Relaxed structures from a DFT study of atomic F adsorbed on hydroxylated α-Al2O3(0001), with 15.3 bridging OH per nm²

They can include metastable forms and reference structures, such as a clean host or a free molecule. Learned potentials proposed many of the starting structures, and made any amorphous part.

A slab (Al49FH21O84, net moment 1 μB), relaxed in r2SCAN+rVV10 with the first 35 atoms held:
155
Lattice="12.5758 0 0 -6.2879 10.891 0 0 0 24" pbc="T T F"
Al 0.001 0 5
Al 8.085 1.556 5
Al 3.594 3.112 5
Al -0.897 4.668 5
Al 7.187 6.224 5
Al 2.696 7.78 5
Al -1.796 9.335 5
O 11.002 0.59 5.137
O 1.299 1.069 5.137
O 3.871 1.453 5.137
O 6.511 2.146 5.137
O 9.383 2.625 5.137
O -0.621 3.009 5.137
O 2.019 3.702 5.137
O 4.892 4.181 5.137
O 7.464 4.565 5.137
O -2.472 5.258 5.137
O 0.401 5.737 5.137
O 2.972 6.121 5.137
O 5.612 6.814 5.137
O -4.091 7.293 5.137
O -1.519 7.677 5.137
O 1.121 8.369 5.137
O 3.994 8.848 5.137
O 6.565 9.233 5.137
O -3.37 9.925 5.137
O -0.498 10.404 5.137
O 2.074 10.789 5.137
Al 5.391 1.038 6.002
Al 0.899 2.594 6.002
Al 8.984 4.149 6.002
Al 4.492 5.705 6.002
Al 0.001 7.261 6.002
Al -4.49 8.817 6.002
Al 3.594 10.373 6.002
Al 2.695 0.518 6.279
Al 10.779 2.075 6.281
Al 6.291 3.632 6.28
Al 1.797 5.188 6.282
Al -2.694 6.743 6.282
Al 5.39 8.298 6.281
Al 0.899 9.854 6.282
O 4.276 0.065 7.279
O 6.789 0.56 7.279
O 9.597 0.932 7.278
O -0.218 1.621 7.278
O 2.296 2.116 7.275
O 5.11 2.489 7.272
O 7.869 3.179 7.28
O 10.382 3.672 7.277
O 0.616 4.045 7.284
O 3.375 4.73 7.284
O 5.891 5.229 7.277
O 8.7 5.602 7.278
O -1.113 6.29 7.284
O 1.398 6.782 7.281
O 4.206 7.155 7.28
O 6.97 7.846 7.281
O -3.092 8.339 7.278
O -0.282 8.713 7.28
O 2.478 9.399 7.282
O 4.99 9.892 7.277
O -4.777 10.27 7.279
Al 3.599 3.104 8.139
Al 6.282 10.888 8.149
Al 8.088 1.557 8.152
Al -0.9 4.668 8.158
Al 7.189 6.223 8.154
Al 2.694 7.777 8.157
Al -1.794 9.332 8.151
Al 5.395 1.039 8.608
Al 0.887 2.599 8.605
Al 8.984 4.154 8.612
Al 4.491 5.711 8.613
Al -0.003 7.26 8.619
Al -4.497 8.816 8.611
Al 3.586 10.37 8.614
O 3.873 1.681 9.446
O 8.356 0.121 9.464
O 11.183 0.476 9.462
O 1.105 0.975 9.459
O 6.696 2.038 9.467
O 9.194 2.521 9.463
O -0.63 3.23 9.459
O 2.205 3.578 9.477
O 4.719 4.076 9.458
O 7.467 4.794 9.463
O -2.285 5.149 9.47
O 0.217 5.625 9.475
O 2.968 6.342 9.466
O 5.798 6.705 9.469
O 8.302 7.191 9.467
O -1.521 7.908 9.467
O 1.3 8.257 9.475
O 3.804 8.742 9.47
O 6.565 9.461 9.466
O -3.19 9.819 9.463
O -0.689 10.306 9.472
Al 2.679 0.521 10.348
Al 10.77 2.071 10.383
Al 6.309 3.636 10.39
Al 1.801 5.185 10.403
Al -2.686 6.748 10.394
Al 5.39 8.299 10.396
Al 0.897 9.855 10.398
Al 12.551 0.022 10.725
Al 8.06 1.575 10.725
Al 3.618 3.149 10.699
Al -0.915 4.683 10.734
Al 7.17 6.252 10.727
Al 2.67 7.796 10.732
Al -1.83 9.382 10.727
O 4.036 0.055 11.61
O 6.933 0.451 11.608
H 4.776 0.687 11.649
O 9.599 1.095 11.562
O -0.447 1.539 11.619
O 2.487 2.003 11.594
O 5.122 2.648 11.565
O 7.669 3.101 11.625
O -2.049 3.556 11.606
O 0.638 4.176 11.556
O 3.18 4.65 11.608
O 6.043 5.113 11.604
O 8.711 5.779 11.569
O -1.317 6.209 11.628
O 1.535 6.663 11.605
O 4.213 7.322 11.57
O 6.763 7.771 11.629
O -2.945 8.243 11.608
O -0.297 8.908 11.582
O 2.264 9.318 11.632
O 5.138 9.782 11.609
O -4.768 10.468 11.569
H 0.245 2.215 11.663
H 8.426 3.711 11.651
H 3.918 5.279 11.661
H -0.558 6.816 11.66
H 7.512 8.389 11.666
H 3.015 9.934 11.659
H 6.41 4.835 12.446
H 5.521 9.514 12.447
H -4.579 10.809 12.445
H 7.305 0.182 12.451
H 9.786 1.327 12.471
H 5.242 2.878 12.487
H -1.697 3.291 12.459
H 0.852 4.217 12.493
H 8.882 6.013 12.481
H 1.857 6.381 12.465
H 4.382 7.558 12.482
H -2.573 7.974 12.451
H -0.121 9.146 12.491
H 2.013 2.491 12.974
F 1.641 2.835 13.802

A slab (Al49FH21O84, net moment 1 μB), relaxed in r2SCAN+rVV10 with the first 35 atoms held:
155
Lattice="12.5758 0 0 -6.2879 10.891 0 0 0 24" pbc="T T F"
Al 0.001 0 5
Al 8.085 1.556 5
Al 3.594 3.112 5
Al -0.897 4.668 5
Al 7.187 6.224 5
Al 2.696 7.78 5
Al -1.796 9.335 5
O 11.002 0.59 5.137
O 1.299 1.069 5.137
O 3.871 1.453 5.137
O 6.511 2.146 5.137
O 9.383 2.625 5.137
O -0.621 3.009 5.137
O 2.019 3.702 5.137
O 4.892 4.181 5.137
O 7.464 4.565 5.137
O -2.472 5.258 5.137
O 0.401 5.737 5.137
O 2.972 6.121 5.137
O 5.612 6.814 5.137
O -4.091 7.293 5.137
O -1.519 7.677 5.137
O 1.121 8.369 5.137
O 3.994 8.848 5.137
O 6.565 9.233 5.137
O -3.37 9.925 5.137
O -0.498 10.404 5.137
O 2.074 10.789 5.137
Al 5.391 1.038 6.002
Al 0.899 2.594 6.002
Al 8.984 4.149 6.002
Al 4.492 5.705 6.002
Al 0.001 7.261 6.002
Al -4.49 8.817 6.002
Al 3.594 10.373 6.002
Al 2.696 0.52 6.281
Al 10.779 2.076 6.283
Al 6.29 3.632 6.281
Al 1.796 5.184 6.28
Al -2.694 6.741 6.282
Al 5.392 8.298 6.281
Al 0.898 9.856 6.278
O 4.275 0.066 7.278
O 6.791 0.559 7.277
O 9.596 0.931 7.279
O -0.215 1.62 7.279
O 2.299 2.116 7.275
O 5.107 2.49 7.276
O 7.868 3.181 7.277
O 10.383 3.672 7.277
O 0.616 4.044 7.279
O 3.378 4.734 7.281
O 5.89 5.231 7.279
O 8.701 5.603 7.279
O -1.113 6.288 7.284
O 1.398 6.779 7.275
O 4.206 7.161 7.284
O 6.97 7.845 7.283
O -3.092 8.337 7.279
O -0.284 8.711 7.278
O 2.479 9.399 7.278
O 4.99 9.89 7.284
O -4.776 10.266 7.279
Al 2.686 7.778 8.135
Al -1.798 9.334 8.147
Al 0.002 0 8.15
Al 8.085 1.564 8.157
Al 3.595 3.11 8.151
Al -0.898 4.662 8.159
Al 7.191 6.223 8.156
Al 5.392 1.046 8.607
Al 0.895 2.593 8.612
Al 8.982 4.151 8.617
Al 4.497 5.702 8.612
Al -0.008 7.252 8.611
Al -4.495 8.817 8.616
Al 3.595 10.381 8.608
O 8.362 0.103 9.459
O 11.191 0.48 9.464
O 1.125 0.96 9.457
O 3.874 1.675 9.46
O 6.704 2.031 9.457
O 9.196 2.517 9.459
O -0.622 3.234 9.463
O 2.207 3.583 9.466
O 4.71 4.074 9.465
O 7.462 4.797 9.461
O -2.286 5.149 9.47
O 0.217 5.629 9.472
O 2.967 6.336 9.458
O 5.791 6.711 9.473
O 8.299 7.193 9.473
O -1.514 7.9 9.473
O 1.302 8.254 9.459
O 3.789 8.752 9.489
O 6.559 9.458 9.471
O -3.182 9.809 9.468
O -0.688 10.295 9.452
Al 0.885 9.875 10.341
Al 2.708 0.513 10.387
Al 10.779 2.077 10.408
Al 6.305 3.624 10.387
Al 1.794 5.165 10.387
Al -2.691 6.739 10.399
Al 5.39 8.308 10.403
Al -0.003 0.035 10.714
Al 8.093 1.565 10.743
Al 3.583 3.127 10.723
Al -0.925 4.677 10.739
Al 7.161 6.253 10.73
Al 2.682 7.748 10.688
Al -1.804 9.35 10.72
O 6.936 0.443 11.567
H 4.837 0.602 11.631
O 9.626 1.158 11.607
O -0.397 1.55 11.607
O 2.459 1.993 11.606
H 0.348 2.171 11.636
O 5.123 2.654 11.564
O 7.667 3.097 11.612
O 10.507 3.556 11.586
O 0.627 4.211 11.566
O 3.173 4.651 11.622
O 6.039 5.114 11.609
H 3.935 5.254 11.649
O 8.702 5.785 11.572
O -1.32 6.203 11.635
O 1.549 6.667 11.617
O 4.213 7.334 11.569
O 6.75 7.783 11.631
O -2.918 8.228 11.618
O -0.234 8.892 11.595
O 2.216 9.251 11.629
O 5.1 9.825 11.598
O -4.763 10.428 11.567
O -2.2 10.872 11.618
H 9.915 0.244 11.734
H 8.432 3.694 11.655
H -0.562 6.809 11.673
H 7.497 8.405 11.664
H 2.837 1.718 12.444
H -1.844 3.198 12.448
H 6.426 4.828 12.44
H 7.159 0.258 12.486
H 5.305 2.881 12.475
H 0.791 4.413 12.486
H 8.879 6.002 12.487
H 1.929 6.379 12.451
H 4.383 7.545 12.486
H -2.548 7.947 12.458
H -0.125 9.203 12.5
H 5.41 9.591 12.476
H -4.605 10.687 12.475
H 1.912 9.568 13.017
F 1.444 9.807 13.852

A slab (Al49FH21O84, net moment 1 μB), relaxed in r2SCAN+rVV10 with the first 35 atoms held:
155
Lattice="12.5758 0 0 -6.2879 10.891 0 0 0 24" pbc="T T F"
Al 0.001 0 5
Al 8.085 1.556 5
Al 3.594 3.112 5
Al -0.897 4.668 5
Al 7.187 6.224 5
Al 2.696 7.78 5
Al -1.796 9.335 5
O 11.002 0.59 5.137
O 1.299 1.069 5.137
O 3.871 1.453 5.137
O 6.511 2.146 5.137
O 9.383 2.625 5.137
O -0.621 3.009 5.137
O 2.019 3.702 5.137
O 4.892 4.181 5.137
O 7.464 4.565 5.137
O -2.472 5.258 5.137
O 0.401 5.737 5.137
O 2.972 6.121 5.137
O 5.612 6.814 5.137
O -4.091 7.293 5.137
O -1.519 7.677 5.137
O 1.121 8.369 5.137
O 3.994 8.848 5.137
O 6.565 9.233 5.137
O -3.37 9.925 5.137
O -0.498 10.404 5.137
O 2.074 10.789 5.137
Al 5.391 1.038 6.002
Al 0.899 2.594 6.002
Al 8.984 4.149 6.002
Al 4.492 5.705 6.002
Al 0.001 7.261 6.002
Al -4.49 8.817 6.002
Al 3.594 10.373 6.002
Al 2.694 0.52 6.277
Al 10.779 2.076 6.282
Al 6.291 3.632 6.282
Al 1.796 5.19 6.281
Al -2.693 6.74 6.28
Al 5.389 8.297 6.282
Al 0.901 9.854 6.283
O 4.272 0.069 7.281
O 6.785 0.557 7.283
O 9.598 0.931 7.28
O -0.215 1.622 7.277
O 2.299 2.115 7.28
O 5.101 2.488 7.278
O 7.872 3.174 7.279
O 10.387 3.67 7.279
O 0.615 4.045 7.278
O 3.378 4.737 7.278
O 5.893 5.225 7.277
O 8.704 5.599 7.277
O -1.114 6.293 7.281
O 1.399 6.788 7.278
O 4.211 7.157 7.278
O 6.973 7.841 7.284
O -3.093 8.337 7.276
O -0.287 8.721 7.283
O 2.481 9.401 7.28
O 4.995 9.891 7.276
O -4.777 10.267 7.278
Al 12.571 -0.001 8.141
Al 3.591 3.122 8.145
Al -1.804 9.337 8.138
Al 8.089 1.553 8.16
Al -0.895 4.673 8.161
Al 7.194 6.213 8.152
Al 2.698 7.781 8.16
Al 5.391 1.048 8.606
Al 0.896 2.606 8.605
Al 8.993 4.14 8.614
Al 4.492 5.71 8.613
Al 0.009 7.265 8.618
Al -4.497 8.803 8.608
Al 3.586 10.369 8.618
O 8.358 0.121 9.467
O 11.192 0.467 9.465
O 1.104 0.963 9.457
O 3.865 1.673 9.472
O 6.696 2.044 9.454
O 9.209 2.513 9.47
O -0.612 3.218 9.471
O 2.209 3.598 9.461
O 4.718 4.068 9.458
O 7.473 4.785 9.459
O -2.276 5.13 9.469
O 0.217 5.631 9.46
O 2.976 6.356 9.456
O 5.805 6.693 9.47
O 8.31 7.18 9.469
O -1.522 7.9 9.462
O 1.3 8.276 9.47
O 3.818 8.743 9.467
O 6.573 9.446 9.473
O -3.198 9.811 9.459
O -0.715 10.317 9.489
Al 2.671 0.539 10.329
Al 10.793 2.064 10.4
Al 6.309 3.625 10.38
Al 1.81 5.22 10.401
Al -2.681 6.714 10.386
Al 5.394 8.276 10.4
Al 0.894 9.873 10.434
Al 8.085 1.561 10.738
Al 3.591 3.144 10.711
Al -0.879 4.668 10.743
Al 7.175 6.23 10.725
Al 2.677 7.824 10.738
Al -1.815 9.31 10.695
Al 6.262 10.868 10.708
O 6.944 0.461 11.616
O 9.626 1.085 11.561
O -0.41 1.483 11.639
H 0.419 1.978 11.634
O 2.384 2.066 11.59
O 5.118 2.611 11.572
O 7.671 3.095 11.613
O -2.007 3.537 11.616
H 8.421 3.712 11.645
O 0.661 4.339 11.63
O 3.202 4.662 11.602
O 6.044 5.091 11.601
H 3.942 5.289 11.645
O 8.718 5.757 11.566
O -1.315 6.207 11.608
O 1.534 6.702 11.57
O 4.219 7.317 11.566
O 6.774 7.744 11.634
O -2.942 8.224 11.624
O -0.298 8.922 11.603
O 2.266 9.339 11.619
O 5.164 9.752 11.618
O -4.727 10.463 11.596
O -2.296 10.844 11.605
H 6.087 0.911 11.653
H -0.55 6.804 11.667
H 7.537 8.342 11.676
H 2.98 9.991 11.691
H 1.089 3.522 11.896
H 6.412 4.811 12.442
H 1.733 6.368 12.447
H -2.528 7.936 12.442
H 9.743 1.281 12.49
H 2.679 1.848 12.487
H 5.228 2.874 12.488
H -1.648 3.287 12.471
H 8.896 5.983 12.479
H 4.376 7.535 12.484
H -0.101 9.305 12.461
H 5.528 9.479 12.463
H -4.642 10.781 12.499
H 3.857 0.443 12.959
F 3.511 0.843 13.797

A slab (Al49FH21O84, net moment 1 μB), relaxed in r2SCAN+rVV10 with the first 35 atoms held:
155
Lattice="12.5758 0 0 -6.2879 10.891 0 0 0 24" pbc="T T F"
Al 0.001 0 5
Al 8.085 1.556 5
Al 3.594 3.112 5
Al -0.897 4.668 5
Al 7.187 6.224 5
Al 2.696 7.78 5
Al -1.796 9.335 5
O 11.002 0.59 5.137
O 1.299 1.069 5.137
O 3.871 1.453 5.137
O 6.511 2.146 5.137
O 9.383 2.625 5.137
O -0.621 3.009 5.137
O 2.019 3.702 5.137
O 4.892 4.181 5.137
O 7.464 4.565 5.137
O -2.472 5.258 5.137
O 0.401 5.737 5.137
O 2.972 6.121 5.137
O 5.612 6.814 5.137
O -4.091 7.293 5.137
O -1.519 7.677 5.137
O 1.121 8.369 5.137
O 3.994 8.848 5.137
O 6.565 9.233 5.137
O -3.37 9.925 5.137
O -0.498 10.404 5.137
O 2.074 10.789 5.137
Al 5.391 1.038 6.002
Al 0.899 2.594 6.002
Al 8.984 4.149 6.002
Al 4.492 5.705 6.002
Al 0.001 7.261 6.002
Al -4.49 8.817 6.002
Al 3.594 10.373 6.002
Al 2.697 0.521 6.278
Al 10.778 2.078 6.279
Al 6.289 3.631 6.283
Al 1.797 5.189 6.283
Al -2.693 6.74 6.282
Al 5.389 8.296 6.282
Al 0.9 9.854 6.28
O 4.272 0.063 7.28
O 6.788 0.556 7.277
O 9.599 0.93 7.276
O -0.218 1.625 7.273
O 2.296 2.117 7.277
O 5.103 2.485 7.279
O 7.87 3.175 7.279
O 10.385 3.672 7.277
O 0.613 4.046 7.281
O 3.374 4.734 7.279
O 5.891 5.226 7.277
O 8.699 5.6 7.28
O -1.115 6.293 7.282
O 1.399 6.785 7.279
O 4.21 7.157 7.279
O 6.971 7.844 7.288
O -3.093 8.338 7.279
O -0.282 8.714 7.278
O 2.484 9.399 7.282
O 5.001 9.891 7.283
O -4.776 10.266 7.279
Al 0.005 0.012 8.132
Al 8.086 1.553 8.149
Al -1.789 9.333 8.143
Al 3.593 3.117 8.152
Al -0.9 4.673 8.16
Al 7.187 6.213 8.161
Al 2.698 7.774 8.16
Al 5.39 1.041 8.611
Al 0.897 2.609 8.605
Al 8.982 4.15 8.615
Al 4.489 5.702 8.617
Al 0.003 7.265 8.619
Al -4.489 8.799 8.605
Al 3.586 10.365 8.61
O 8.363 0.122 9.461
O 11.183 0.475 9.456
O 1.098 0.967 9.452
O 3.851 1.667 9.456
O 6.699 2.03 9.462
O 9.21 2.518 9.458
O -0.616 3.224 9.468
O 2.2 3.585 9.478
O 4.704 4.066 9.452
O 7.46 4.78 9.464
O -2.282 5.138 9.469
O 0.214 5.633 9.466
O 2.974 6.353 9.46
O 5.8 6.693 9.474
O 8.3 7.178 9.471
O -1.527 7.909 9.465
O 1.307 8.27 9.468
O 3.819 8.744 9.475
O 6.58 9.443 9.491
O -3.2 9.815 9.464
O -0.695 10.302 9.466
Al 2.688 0.522 10.333
Al 10.788 2.083 10.383
Al 6.281 3.61 10.415
Al 1.81 5.21 10.404
Al -2.691 6.734 10.388
Al 5.392 8.265 10.414
Al 0.898 9.866 10.401
Al 8.089 1.583 10.715
Al 3.599 3.124 10.724
Al -0.89 4.688 10.741
Al 7.161 6.203 10.739
Al 2.678 7.813 10.741
Al -1.808 9.364 10.71
Al 6.213 10.88 10.688
O 4.066 0.018 11.574
O 6.937 0.48 11.589
O 9.629 1.099 11.56
O -0.413 1.491 11.64
H 0.429 1.965 11.637
O 2.362 2.01 11.616
O 5.109 2.688 11.6
O 7.688 3.098 11.608
O -2.004 3.543 11.617
H 8.423 3.73 11.631
O 0.643 4.35 11.636
O 3.179 4.642 11.603
O 6.013 5.089 11.589
O 8.718 5.763 11.563
O -1.332 6.226 11.61
O 1.535 6.7 11.581
O 4.217 7.316 11.574
O 6.773 7.734 11.646
O -2.986 8.263 11.597
O -0.286 8.9 11.574
O 2.266 9.338 11.63
O 5.139 9.751 11.611
O -4.801 10.532 11.591
H 5.311 1.742 11.68
H 3.945 5.235 11.673
H -0.569 6.826 11.657
H 7.587 8.259 11.68
H 3.01 9.962 11.663
H 1.05 3.542 11.949
H 1.753 6.348 12.446
H 7.24 0.242 12.467
H 9.779 1.357 12.469
H 2.681 1.784 12.497
H -1.632 3.299 12.467
H 6.239 4.737 12.453
H 8.902 5.928 12.487
H 4.378 7.526 12.494
H -2.677 8.005 12.469
H -0.093 9.107 12.488
H 5.519 9.519 12.461
H -2.534 10.766 12.476
H -4.301 10.335 12.946
F -3.799 10.384 13.796

A slab (Al49FH21O84, net moment 1 μB), relaxed in r2SCAN+rVV10 with the first 35 atoms held:
155
Lattice="12.5758 0 0 -6.2879 10.891 0 0 0 24" pbc="T T F"
Al 0.001 0 5
Al 8.085 1.556 5
Al 3.594 3.112 5
Al -0.897 4.668 5
Al 7.187 6.224 5
Al 2.696 7.78 5
Al -1.796 9.335 5
O 11.002 0.59 5.137
O 1.299 1.069 5.137
O 3.871 1.453 5.137
O 6.511 2.146 5.137
O 9.383 2.625 5.137
O -0.621 3.009 5.137
O 2.019 3.702 5.137
O 4.892 4.181 5.137
O 7.464 4.565 5.137
O -2.472 5.258 5.137
O 0.401 5.737 5.137
O 2.972 6.121 5.137
O 5.612 6.814 5.137
O -4.091 7.293 5.137
O -1.519 7.677 5.137
O 1.121 8.369 5.137
O 3.994 8.848 5.137
O 6.565 9.233 5.137
O -3.37 9.925 5.137
O -0.498 10.404 5.137
O 2.074 10.789 5.137
Al 5.391 1.038 6.002
Al 0.899 2.594 6.002
Al 8.984 4.149 6.002
Al 4.492 5.705 6.002
Al 0.001 7.261 6.002
Al -4.49 8.817 6.002
Al 3.594 10.373 6.002
Al 2.695 0.518 6.279
Al 10.779 2.075 6.28
Al 6.291 3.632 6.28
Al 1.797 5.188 6.282
Al -2.695 6.743 6.282
Al 5.39 8.298 6.281
Al 0.899 9.854 6.281
O 4.276 0.065 7.279
O 6.789 0.56 7.279
O 9.596 0.933 7.278
O -0.218 1.622 7.278
O 2.296 2.117 7.276
O 5.11 2.49 7.273
O 7.869 3.179 7.279
O 10.383 3.672 7.278
O 0.616 4.046 7.284
O 3.375 4.73 7.285
O 5.891 5.228 7.278
O 8.7 5.602 7.278
O -1.113 6.29 7.284
O 1.398 6.782 7.281
O 4.206 7.155 7.28
O 6.97 7.845 7.281
O -3.092 8.339 7.277
O -0.283 8.713 7.28
O 2.477 9.4 7.281
O 4.989 9.892 7.276
O -4.777 10.27 7.279
Al 3.6 3.103 8.142
Al 8.087 1.557 8.152
Al -0.899 4.668 8.155
Al 7.189 6.223 8.154
Al 2.695 7.778 8.154
Al -1.795 9.332 8.15
Al 6.282 10.888 8.151
Al 5.393 1.04 8.608
Al 0.888 2.597 8.605
Al 8.983 4.154 8.612
Al 4.492 5.71 8.613
Al -0.003 7.262 8.618
Al -4.499 8.816 8.611
Al 3.586 10.372 8.614
O 3.872 1.681 9.444
O 8.355 0.121 9.463
O 11.184 0.477 9.462
O 1.105 0.973 9.458
O 6.696 2.039 9.466
O 9.195 2.521 9.462
O -0.625 3.233 9.463
O 2.201 3.579 9.482
O 4.716 4.077 9.462
O 7.467 4.794 9.463
O -2.285 5.15 9.469
O 0.219 5.627 9.476
O 2.969 6.342 9.466
O 5.797 6.705 9.469
O 8.302 7.191 9.467
O -1.52 7.907 9.468
O 1.3 8.257 9.475
O 3.804 8.742 9.468
O 6.562 9.459 9.463
O -3.19 9.817 9.461
O -0.689 10.305 9.471
Al 2.676 0.514 10.351
Al 10.771 2.071 10.382
Al 6.307 3.637 10.391
Al 1.804 5.185 10.396
Al -2.688 6.749 10.396
Al 5.389 8.3 10.395
Al 0.896 9.857 10.397
Al 12.553 0.022 10.729
Al 8.061 1.577 10.724
Al 3.613 3.147 10.706
Al -0.917 4.684 10.727
Al 7.169 6.254 10.727
Al 2.669 7.799 10.728
Al -1.829 9.38 10.725
O 4.042 0.055 11.606
O 6.933 0.451 11.607
H 4.781 0.688 11.643
O 9.6 1.096 11.56
O -0.447 1.544 11.616
O 2.514 1.982 11.597
O 5.125 2.649 11.562
O 7.669 3.102 11.624
O -2.053 3.559 11.601
O 0.635 4.169 11.576
O 3.176 4.651 11.617
O 6.041 5.114 11.603
O 8.71 5.78 11.571
O -1.313 6.206 11.631
O 1.54 6.659 11.61
O 4.21 7.323 11.572
O 6.76 7.772 11.627
O -2.945 8.242 11.604
O -0.297 8.907 11.582
O 2.264 9.318 11.631
O 5.135 9.783 11.608
O -4.771 10.463 11.569
H 0.243 2.22 11.678
H 8.426 3.711 11.65
H 3.92 5.276 11.66
H -0.563 6.822 11.66
H 7.504 8.399 11.665
H 3.016 9.933 11.657
H 6.407 4.836 12.446
H 7.301 0.185 12.452
H 9.793 1.312 12.472
H 5.251 2.857 12.488
H -1.71 3.288 12.456
H 0.803 4.409 12.488
H 8.877 6.02 12.482
H 1.91 6.395 12.456
H 4.382 7.574 12.479
H -2.591 7.99 12.46
H -0.127 9.152 12.491
H 5.516 9.527 12.451
H -4.617 10.771 12.469
H 2.093 1.746 13.023
F 1.802 1.419 13.892

A slab (Al49FH21O84, net moment 1 μB), relaxed in r2SCAN+rVV10 with the first 35 atoms held:
155
Lattice="12.5758 0 0 -6.2879 10.891 0 0 0 24" pbc="T T F"
Al 0.001 0 5
Al 8.085 1.556 5
Al 3.594 3.112 5
Al -0.897 4.668 5
Al 7.187 6.224 5
Al 2.696 7.78 5
Al -1.796 9.335 5
O 11.002 0.59 5.137
O 1.299 1.069 5.137
O 3.871 1.453 5.137
O 6.511 2.146 5.137
O 9.383 2.625 5.137
O -0.621 3.009 5.137
O 2.019 3.702 5.137
O 4.892 4.181 5.137
O 7.464 4.565 5.137
O -2.472 5.258 5.137
O 0.401 5.737 5.137
O 2.972 6.121 5.137
O 5.612 6.814 5.137
O -4.091 7.293 5.137
O -1.519 7.677 5.137
O 1.121 8.369 5.137
O 3.994 8.848 5.137
O 6.565 9.233 5.137
O -3.37 9.925 5.137
O -0.498 10.404 5.137
O 2.074 10.789 5.137
Al 5.391 1.038 6.002
Al 0.899 2.594 6.002
Al 8.984 4.149 6.002
Al 4.492 5.705 6.002
Al 0.001 7.261 6.002
Al -4.49 8.817 6.002
Al 3.594 10.373 6.002
Al 2.697 0.52 6.28
Al 10.779 2.076 6.284
Al 6.289 3.631 6.281
Al 1.796 5.185 6.282
Al -2.693 6.742 6.282
Al 5.391 8.297 6.278
Al 0.898 9.856 6.28
O 4.277 0.066 7.28
O 6.789 0.561 7.276
O 9.598 0.931 7.285
O -0.221 1.616 7.288
O 2.296 2.115 7.277
O 5.105 2.49 7.277
O 7.868 3.18 7.279
O 10.382 3.673 7.279
O 0.612 4.043 7.281
O 3.376 4.733 7.279
O 5.89 5.227 7.276
O 8.701 5.603 7.279
O -1.114 6.29 7.285
O 1.397 6.783 7.28
O 4.207 7.156 7.276
O 6.972 7.844 7.278
O -3.089 8.339 7.28
O -0.281 8.713 7.282
O 2.476 9.399 7.277
O 4.99 9.895 7.277
O -4.771 10.267 7.272
Al 7.19 6.22 8.149
Al 2.693 7.776 8.141
Al -6.281 10.88 8.143
Al 8.083 1.56 8.156
Al 3.592 3.109 8.151
Al -0.9 4.666 8.162
Al -1.791 9.337 8.15
Al 5.393 1.044 8.611
Al 0.89 2.597 8.616
Al 8.981 4.152 8.617
Al 4.488 5.701 8.607
Al -0.003 7.26 8.618
Al -4.485 8.818 8.607
Al 3.577 10.375 8.607
O 3.801 8.741 9.448
O 6.569 9.46 9.445
O 8.347 0.112 9.461
O 11.175 0.457 9.497
O 1.123 0.96 9.456
O 3.874 1.68 9.462
O 6.696 2.04 9.464
O 9.195 2.52 9.461
O -0.63 3.23 9.47
O 2.203 3.59 9.467
O 4.707 4.079 9.464
O 7.462 4.8 9.462
O -2.291 5.149 9.476
O 0.212 5.632 9.474
O 2.966 6.342 9.456
O 5.795 6.705 9.456
O 8.297 7.195 9.472
O -1.517 7.903 9.472
O 1.304 8.262 9.483
O -3.182 9.817 9.464
O -0.681 10.303 9.469
Al 5.378 8.295 10.346
Al 2.712 0.523 10.388
Al 10.771 2.07 10.429
Al 6.295 3.639 10.389
Al 1.791 5.182 10.393
Al -2.693 6.744 10.4
Al 0.894 9.861 10.399
Al 0.023 0.038 10.708
Al 8.076 1.588 10.724
Al 3.575 3.138 10.723
Al -0.929 4.676 10.743
Al 7.156 6.267 10.723
Al 2.689 7.779 10.704
Al -1.818 9.356 10.716
O 6.94 0.456 11.608
H 4.822 0.616 11.639
O 9.598 1.156 11.615
O -0.402 1.541 11.607
O 2.449 2 11.6
H 0.336 2.171 11.648
O 5.115 2.666 11.57
O 7.656 3.109 11.615
O 10.501 3.552 11.596
O 0.622 4.214 11.57
O 3.171 4.658 11.624
O 6.036 5.133 11.604
O 8.687 5.8 11.581
O -1.328 6.204 11.638
O 1.562 6.673 11.624
O 4.224 7.329 11.552
O 6.738 7.831 11.608
O -2.942 8.233 11.608
H 7.477 8.464 11.645
O -0.283 8.904 11.606
O 2.346 9.35 11.567
O 5.199 9.759 11.594
O -4.755 10.423 11.563
O -2.21 10.881 11.624
H 9.696 0.196 11.659
H 8.421 3.707 11.659
H 3.922 5.277 11.653
H -0.571 6.812 11.68
H 2.812 1.724 12.445
H 6.413 4.861 12.444
H 1.972 6.359 12.434
H -2.569 7.958 12.449
H 7.268 0.331 12.5
H 5.279 2.926 12.476
H -1.847 3.21 12.464
H 0.784 4.431 12.488
H 8.861 6.029 12.493
H 4.389 7.618 12.454
H -0.24 9.277 12.488
H 2.29 9.279 12.523
H -4.635 10.65 12.485
H 4.562 9.544 12.922
F 4.101 9.236 13.735
